Relaxed surfaces of CuLi2SbS4 (I-42m)

Miller indices refer to the conventional cell with roughly a = 5.5 Å, c = 11.1 Å. A slab's termination, or an adsorbate's site, needn't be the most stable one. Unless it was free, the lattice is the bulk crystal's, which may come from another functional.

A (101) slab (6 Cu, 12 Li, 24 S and 6 Sb atoms), relaxed in r2SCAN with the first 22 atoms held:
48
Lattice="6.814 0 0 -2.5206 9.9291 0 0 0 28.911" pbc="T T F"
S 1.126 3.962 11.41
S 3.272 8.927 11.41
Cu 4.667 0.928 12.017
Cu 0 5.893 12.017
S 2.49 0.426 12.624
S 4.636 5.391 12.624
Li 1.26 2.401 13.236
Li 3.407 7.366 13.236
S 5.793 1.885 13.8
S 1.126 6.85 13.8
Sb 4.667 3.875 14.455
Sb 0 8.839 14.455
S 2.447 3.332 15.111
S 4.594 8.297 15.111
Li 5.928 0.383 15.675
Li 1.26 5.348 15.675
S -1.021 4.89 16.287
S 1.126 9.855 16.287
Cu 2.521 1.856 16.894
Cu 4.667 6.821 16.894
S 0.343 1.354 17.501
S 2.49 6.319 17.501
S -0.205 4.209 7.599
S 2.025 9.177 7.606
Cu 6.416 0.119 8.081
Li 3.61 1.363 8.339
Li -1.166 6.191 8.442
S 3.327 5.929 8.891
S 1.289 1.059 8.961
Sb -0.008 3.033 9.544
Sb 2.187 7.822 9.591
S 4.618 2.365 10.24
S -0.059 7.336 10.213
Li 3.417 4.424 10.76
Li -1.236 9.361 10.801
Li 5.918 3.343 18.148
Li 1.235 8.294 18.114
S 3.605 2.8 18.702
S -1.059 7.776 18.666
Sb 2.424 4.773 19.318
Sb -2.077 9.821 19.37
S 0.262 4.301 20.02
S 2.418 9.411 19.954
Li -1.083 6.208 20.44
Li 3.494 1.339 20.582
Cu 2.899 7.537 20.826
S 1.421 0.553 21.328
S 3.539 5.572 21.289

A (101) slab (6 Cu, 12 Li, 24 S and 6 Sb atoms), relaxed in r2SCAN:
48
Lattice="5.4088 0 0 0 12.5086 0 0 0 28.911" pbc="T T F"
S 4.438 4.299 7.573
S 1.512 10.699 7.624
Cu 5.392 12.098 8.069
Li 2.687 2.97 8.316
Li 0.072 8.863 8.424
S 3.861 0.797 8.908
S 1.312 6.942 8.883
Sb 0 5.105 9.494
Sb 2.646 11.347 9.634
S 4.068 9.548 10.239
S 1.413 3.32 10.26
Li 2.658 7.573 10.733
Li 5.378 1.497 10.764
S 4.029 5.715 11.36
S 1.226 11.994 11.415
Cu 2.716 3.953 12.043
Cu 5.384 10.155 12.055
S 4.016 2.13 12.64
S 1.323 8.371 12.599
Li 2.668 0.227 13.243
Li 5.398 6.439 13.181
S 1.384 4.577 13.83
S 4.042 10.835 13.795
Sb 2.693 8.981 14.445
Sb 5.397 2.766 14.466
S 1.338 0.911 15.116
S 4.088 7.17 15.081
Li 2.693 5.307 15.73
Li 5.373 11.52 15.668
S 4.027 3.376 16.312
S 1.312 9.617 16.271
Cu 2.68 1.591 16.856
Cu 0.012 7.794 16.868
S 3.931 12.261 17.496
S 1.324 6.032 17.551
Li 2.674 10.25 18.147
Li 5.363 4.173 18.178
S 1.364 2.198 18.672
S 4.117 8.426 18.651
Sb 5.35 0.4 19.277
Sb 2.704 6.642 19.417
S 4.016 4.805 20.028
S 1.157 10.95 20.003
Li 2.777 2.884 20.487
Li 5.391 8.777 20.595
Cu 2.687 12.157 20.842
S 4.217 1.048 21.287
S 1.733 7.448 21.338

A (101) slab (3 Cu, 6 Li, 12 S and 3 Sb atoms), relaxed in r2SCAN with the first 10 atoms held:
24
Lattice="5.4088 0 0 -2.7044 6.2543 0 0 0 28.3041" pbc="T T F"
S -1.379 5.715 11.41
Cu 2.704 3.916 12.017
S 4.03 2.116 12.624
Li 2.704 0.204 13.236
S 1.379 4.569 13.8
Sb 0 2.746 14.455
S 1.379 0.923 15.111
Li 2.704 5.289 15.675
S -1.379 3.376 16.287
Cu 2.704 1.577 16.894
S -1.043 4.519 7.46
Cu 2.845 5.896 7.968
Li 2.878 2.834 8.31
S 4.055 0.831 8.882
Sb 0.034 5.126 9.579
S 1.482 3.303 10.162
Li 0.047 1.45 10.841
S 1.318 6.047 17.444
Li -0.008 4.183 18.187
S 1.356 2.236 18.589
Sb -0.033 0.421 19.358
S -1.45 4.831 19.932
Li 2.756 2.837 20.444
S 4.256 1.174 21.196

A (100) slab (4 Cu, 8 Li, 16 S and 4 Sb atoms), relaxed in r2SCAN:
32
Lattice="5.4088 0 0 0 11.2788 0 0 0 25.1515" pbc="T T F"
S 0.7 7.662 7.235
S 4.726 9.245 7.187
Sb 4.937 5.733 8.421
Li 2.744 8.498 8.415
Li 2.582 2.844 8.82
Cu 5.074 10.671 8.804
S 4.121 1.241 9.68
S 1.262 4.527 9.707
S 1.463 9.902 9.881
S 3.858 7.124 10.02
Li 0.023 2.924 11.078
Cu 2.54 5.696 11.224
Li 0.01 8.465 11.204
Sb 2.794 11.256 11.281
S 1.376 1.425 12.5
S 3.915 4.307 12.457
S 1.328 7.064 12.652
S 4.198 9.947 12.695
Cu 0.165 0.056 13.927
Li 2.695 2.826 13.947
Sb 5.319 5.616 13.871
Li 2.681 8.564 14.073
S 4.255 1.485 15.132
S 1.242 4.263 15.27
S 1.442 10.166 15.445
S 3.992 6.88 15.472
Cu 3.039 5.032 16.347
Li 0.122 8.483 16.332
Sb 3.176 0.093 16.731
Li 5.369 2.859 16.737
S 2.005 2.023 17.916
S 3.387 3.606 17.964

A (110) slab (3 Cu, 6 Li, 12 S and 3 Sb atoms), relaxed in r2SCAN:
24
Lattice="6.814 0 0 -2.5206 6.3306 0 0 0 25.83" pbc="T T F"
S 1.226 3.973 7.016
Li -0.663 5.263 7.505
S 2.312 0.889 8.978
Sb 2.203 3.316 8.973
S 4.497 4.117 8.976
Cu -2.109 6.242 9.608
Li 3.476 0.086 10.94
Li -1.14 3.332 10.939
S 5.763 0.905 11.002
S 1.167 4.02 11.015
Sb 0.107 0.119 12.915
S 2.332 0.95 12.915
Cu 2.278 3.266 12.915
S 4.449 4.075 12.915
S 5.763 0.905 14.828
S 1.167 4.02 14.815
Li 3.476 0.086 14.89
Li -1.14 3.332 14.891
Cu -2.109 6.242 16.222
S 2.312 0.889 16.852
Sb 2.203 3.316 16.857
S 4.497 4.117 16.854
Li -0.663 5.263 18.325
S 1.226 3.973 18.814

A (213) slab (6 Cu, 12 Li, 24 S and 6 Sb atoms), relaxed in r2SCAN with the first 18 atoms held:
48
Lattice="6.814 0 0 2.1467 11.9024 0 0 0 26.2142" pbc="T T F"
S 5.793 0.835 10.937
Li 1.26 4.689 11.208
S 2.49 2.636 11.459
Sb 4.667 6.532 11.717
S 5.793 4.449 11.934
Li 8.074 8.375 12.226
S 2.447 6.306 12.537
Cu 4.667 10.219 12.734
S 5.793 8.209 12.972
Li 5.928 0.16 13.243
S 2.49 10.009 13.493
Sb 2.521 2.003 13.751
S 5.793 11.822 13.968
Li 5.928 3.847 14.26
S 7.114 1.777 14.571
Cu 2.521 5.69 14.768
S 3.646 3.68 15.006
Li 5.928 7.534 15.277
Li 3.459 1.654 7.427
Sb 6.832 3.751 7.38
S 6.56 11.38 7.39
S 1.142 1.716 7.766
Li 3.454 5.357 8.45
S 4.67 3.398 8.48
S 1.172 5.367 8.879
Li 3.484 9.32 9.236
Cu 6.887 7.23 9.266
S 4.637 7.199 9.423
Sb 6.784 11.079 9.636
S 8.021 9.022 9.899
Li 1.227 1.083 10.05
S 4.591 10.901 10.571
Cu 4.682 2.828 10.695
S 7.158 5.454 15.56
Sb 2.524 9.453 15.794
S 3.617 7.34 16.021
Li 5.724 11.272 16.35
S 7.059 9.233 16.531
Cu 6.971 1.183 16.779
S 4.871 1.09 17.123
S 3.494 11.05 17.181
Li 3.64 3.036 17.388
Sb 7.064 4.688 17.848
Cu 7.552 7.839 18.049
S 1.358 2.638 18.114
Li 3.547 6.53 18.273
S 4.889 4.643 18.654
S 1.371 6.246 19.29
